Relaxed structures: Pm-3m SrTiO3(100) on Cmc21 Bi2SiO5(100)

2 cells of SrTiO3(100) on 1 of Bi2SiO5(100), with [01-1] along [001]; the film is strained by −0.9% and −3.8% in the plane and +1.7% along its normal. The learned potential PET-MAD placed the film on the substrate, for up to three pairs of terminations. DFT then relaxed up to 6 Å on each side of the interface, with the rest of the substrate held and the rest of the film rigid, and the same atoms of each slab alone.

The interface (12 Bi, 60 O, 6 Si, 10 Sr and 10 Ti atoms), relaxed in r2SCAN+rVV10:
98
Lattice="5.3101 0 0 0 5.467 0 0 0 56" pbc="T T F"
O 4.332 0.545 7.112
O 1.677 4.925 7.112
Bi 2.576 0.997 8.1
Bi 5.229 4.471 8.099
O 0.497 0.622 9.536
O 3.154 4.851 9.539
O 4.14 2.574 10.442
O 1.484 2.9 10.442
Si 0.269 1.761 10.654
Si 2.924 3.71 10.654
O 0.339 1.185 12.16
O 2.995 4.289 12.158
Bi 2.676 1.211 13.173
Bi 0.021 4.256 13.173
O 4.106 0.052 14.456
O 1.451 2.681 14.468
O 4.106 2.786 14.468
O 1.451 5.415 14.456
Bi 0.021 1.523 15.751
Bi 2.676 3.944 15.751
O 3.047 1.783 16.856
O 0.392 3.684 16.856
O 1.522 0.13 18.245
Si 2.939 0.979 18.245
Si 0.284 4.488 18.245
O 4.177 5.337 18.245
O 3.047 1.783 19.635
O 0.392 3.684 19.635
Bi 0.021 1.523 20.74
Bi 2.676 3.944 20.74
O 4.106 0.052 22.035
O 1.451 2.681 22.023
O 4.106 2.786 22.023
O 1.451 5.415 22.035
Bi 2.676 1.211 23.318
Bi 0.021 4.256 23.318
O 0.233 1.2 24.182
O 3.065 4.342 24.486
Si 0.286 1.672 25.72
O 1.596 2.652 25.932
Si 2.955 3.579 25.903
O 4.25 2.547 26.11
O 0.454 0.376 26.661
O 2.991 4.5 27.242
Bi 1.475 0.281 28.481
Bi 4.19 3.556 29.019
O 1.138 3.667 29.072
O 4.598 0.231 29.172
O 2.678 1.691 30.901
O 3.15 4.358 30.865
Ti 4.198 0.661 31.041
O 0.019 2.149 31.046
Ti 1.494 3.375 31.07
O 0.426 4.82 31.392
O 4.109 0.633 33.03
O 1.683 3.246 33.037
Sr 4.231 3.371 33.045
Sr 1.562 0.655 33.075
Ti 4.212 0.624 35.022
O 0.388 1.832 35.007
Ti 1.58 3.349 35.027
O 0.103 4.567 34.978
O 2.747 4.861 35.038
O 3.056 2.132 35.087
Sr 1.572 0.612 37.005
O 4.227 0.612 37.005
O 1.572 3.346 37.005
Sr 4.227 3.346 37.005
Ti 4.227 0.612 38.989
O 0.244 1.979 38.989
O 2.899 1.979 38.989
Ti 1.572 3.346 38.989
O 0.244 4.713 38.989
O 2.899 4.713 38.989
Sr 1.572 0.612 40.974
O 4.227 0.612 40.974
O 1.572 3.346 40.974
Sr 4.227 3.346 40.974
Ti 4.227 0.612 42.959
O 0.244 1.979 42.959
O 2.899 1.979 42.959
Ti 1.572 3.346 42.959
O 0.244 4.713 42.959
O 2.899 4.713 42.959
Sr 1.574 0.615 44.892
O 4.227 0.611 44.924
O 1.572 3.344 44.924
Sr 4.229 3.349 44.892
O 0.245 1.976 46.917
O 2.899 1.976 46.916
O 0.244 4.71 46.916
O 2.9 4.71 46.917
Ti 4.23 0.614 46.957
Ti 1.575 3.347 46.957
Sr 1.575 0.617 48.719
Sr 4.23 3.35 48.719
O 4.227 0.609 48.894
O 1.572 3.342 48.894

The strained slab of Pm-3m SrTiO3(100) alone (30 O, 10 Sr and 10 Ti atoms), relaxed in r2SCAN+rVV10:
50
Lattice="5.3101 0 0 0 5.467 0 0 0 32" pbc="T T F"
O 0.229 1.994 7.094
O 2.881 1.954 7.094
O 0.267 4.729 7.093
O 2.925 4.686 7.093
Ti 4.225 0.621 7.195
Ti 1.57 3.355 7.195
Sr 1.572 0.616 8.947
Sr 4.227 3.348 8.947
O 4.227 0.613 9.064
O 1.572 3.347 9.064
O 0.432 1.793 11.046
O 3.086 2.17 11.046
O 0.056 4.527 11.046
O 2.711 4.904 11.046
Ti 4.226 0.613 11.063
Ti 1.571 3.346 11.063
Sr 1.571 0.615 13.025
O 4.226 0.615 13.025
O 1.571 3.348 13.025
Sr 4.226 3.348 13.025
Ti 4.226 0.615 15.01
O 0.243 1.982 15.01
O 2.898 1.982 15.01
Ti 1.571 3.348 15.01
O 0.243 4.715 15.01
O 2.898 4.715 15.01
Sr 1.571 0.615 16.995
O 4.226 0.615 16.995
O 1.571 3.348 16.995
Sr 4.226 3.348 16.995
Ti 4.226 0.615 18.979
O 0.243 1.982 18.979
O 2.898 1.982 18.979
Ti 1.571 3.348 18.979
O 0.243 4.715 18.979
O 2.898 4.715 18.979
Sr 1.573 0.618 20.913
O 4.226 0.613 20.945
O 1.571 3.346 20.945
Sr 4.228 3.351 20.913
O 0.244 1.979 22.937
O 2.898 1.978 22.937
O 0.243 4.712 22.937
O 2.899 4.712 22.937
Ti 4.229 0.616 22.977
Ti 1.574 3.35 22.977
Sr 1.574 0.619 24.739
Sr 4.229 3.353 24.739
O 4.226 0.611 24.915
O 1.571 3.345 24.915

The interface (12 Bi, 60 O, 6 Si, 10 Sr and 10 Ti atoms), relaxed in r2SCAN+rVV10:
98
Lattice="5.3101 0 0 0 5.467 0 0 0 56" pbc="T T F"
O 4.332 0.545 6.983
O 1.677 4.925 6.984
Bi 2.576 0.997 7.972
Bi 5.229 4.471 7.97
O 0.497 0.622 9.407
O 3.154 4.851 9.41
O 4.14 2.574 10.314
O 1.484 2.9 10.314
Si 0.269 1.761 10.526
Si 2.924 3.71 10.526
O 0.339 1.185 12.032
O 2.995 4.289 12.029
Bi 2.676 1.211 13.044
Bi 0.021 4.256 13.044
O 4.106 0.052 14.327
O 1.451 2.681 14.339
O 4.106 2.786 14.339
O 1.451 5.415 14.327
Bi 0.021 1.523 15.622
Bi 2.676 3.944 15.622
O 3.047 1.783 16.727
O 0.392 3.684 16.727
O 1.522 0.13 18.117
Si 2.939 0.979 18.117
Si 0.284 4.488 18.117
O 4.177 5.337 18.117
O 3.047 1.783 19.506
O 0.392 3.684 19.506
Bi 0.021 1.523 20.612
Bi 2.676 3.944 20.612
O 4.106 0.052 21.906
O 1.451 2.681 21.895
O 4.106 2.786 21.895
O 1.451 5.415 21.906
Bi 2.676 1.211 23.189
Bi 0.021 4.256 23.189
O 2.99 4.438 24.189
O 0.408 0.981 24.333
Si 0.273 1.817 25.696
O 4.166 2.65 25.697
Si 2.929 3.762 25.654
O 1.495 2.936 25.772
O 3.119 4.735 26.917
O 0.349 1.004 27.098
Bi 5.261 4.572 27.957
Bi 2.628 1.307 28.821
O 4.111 0.018 29.413
O 1.388 5.272 29.387
O 2.626 1.686 30.947
Sr 2.709 4.137 31.224
Sr 0.052 1.226 31.269
O 5.293 3.739 31.284
O 4.07 0.066 33.048
Ti 0.006 3.987 33.078
O 1.44 5.285 33.052
Ti 2.656 1.332 33.273
O 1.165 2.482 33.311
O 3.794 2.796 33.295
O 2.649 1.2 35.159
Sr 5.286 1.27 35.206
Sr 2.627 4.034 35.194
O 5.294 4.08 35.199
Ti 2.635 1.283 37.157
O 1.307 2.65 37.157
O 3.962 2.65 37.157
Ti 5.29 4.016 37.157
O 1.307 5.383 37.157
O 3.962 5.383 37.157
O 2.635 1.283 39.142
Sr 5.29 1.283 39.142
Sr 2.635 4.016 39.142
O 5.29 4.016 39.142
Ti 2.635 1.283 41.126
O 1.307 2.65 41.126
O 3.962 2.65 41.126
Ti 5.29 4.016 41.126
O 1.307 5.383 41.126
O 3.962 5.383 41.126
O 2.635 1.283 43.111
Sr 5.29 1.283 43.111
Sr 2.635 4.016 43.111
O 5.29 4.016 43.111
Ti 2.628 1.283 45.062
O 3.97 2.645 45.084
O 1.313 2.65 45.082
Ti 5.283 4.016 45.062
O 1.315 5.379 45.084
O 3.968 5.384 45.082
O 2.638 1.281 47.058
Sr 5.289 1.285 47.148
Sr 2.634 4.019 47.148
O 5.293 4.015 47.058
Ti 2.634 1.284 48.922
Ti 5.289 4.018 48.922
O 1.311 2.648 49.03
O 3.968 2.647 49.035
O 1.313 5.38 49.035
O 3.966 5.382 49.03

The strained slab of Pm-3m SrTiO3(100) alone (30 O, 10 Sr and 10 Ti atoms), relaxed in r2SCAN+rVV10:
50
Lattice="5.3101 0 0 0 5.467 0 0 0 32" pbc="T T F"
O 2.635 1.277 7.084
O 5.289 4.012 7.084
Sr 5.29 1.282 7.217
Sr 2.633 4.016 7.217
Ti 2.634 1.282 9.029
Ti 5.288 4.015 9.028
O 1.118 0.1 9.066
O 4.153 2.455 9.068
O 1.496 2.834 9.066
O 3.772 5.189 9.068
O 2.634 1.279 11.052
Sr 5.289 1.28 11.099
Sr 2.634 4.014 11.099
O 5.289 4.012 11.053
Ti 2.634 1.279 13.032
O 1.306 2.646 13.032
O 3.961 2.646 13.032
Ti 5.289 4.013 13.032
O 1.306 5.38 13.032
O 3.961 5.38 13.032
O 2.634 1.279 15.016
Sr 5.289 1.279 15.016
Sr 2.634 4.013 15.016
O 5.289 4.013 15.016
Ti 2.634 1.279 17.001
O 1.306 2.646 17.001
O 3.961 2.646 17.001
Ti 5.289 4.013 17.001
O 1.306 5.38 17.001
O 3.961 5.38 17.001
O 2.634 1.279 18.986
Sr 5.289 1.279 18.986
Sr 2.634 4.013 18.986
O 5.289 4.013 18.986
Ti 2.627 1.279 20.937
Ti 5.282 4.013 20.937
O 1.312 2.647 20.957
O 3.969 2.642 20.959
O 1.314 5.376 20.959
O 3.967 5.38 20.957
O 2.637 1.278 22.933
O 5.292 4.011 22.933
Sr 5.288 1.282 23.023
Sr 2.633 4.015 23.023
Ti 2.633 1.281 24.797
Ti 5.288 4.014 24.797
O 1.31 2.645 24.905
O 3.967 2.643 24.91
O 1.312 5.377 24.91
O 3.966 5.378 24.905
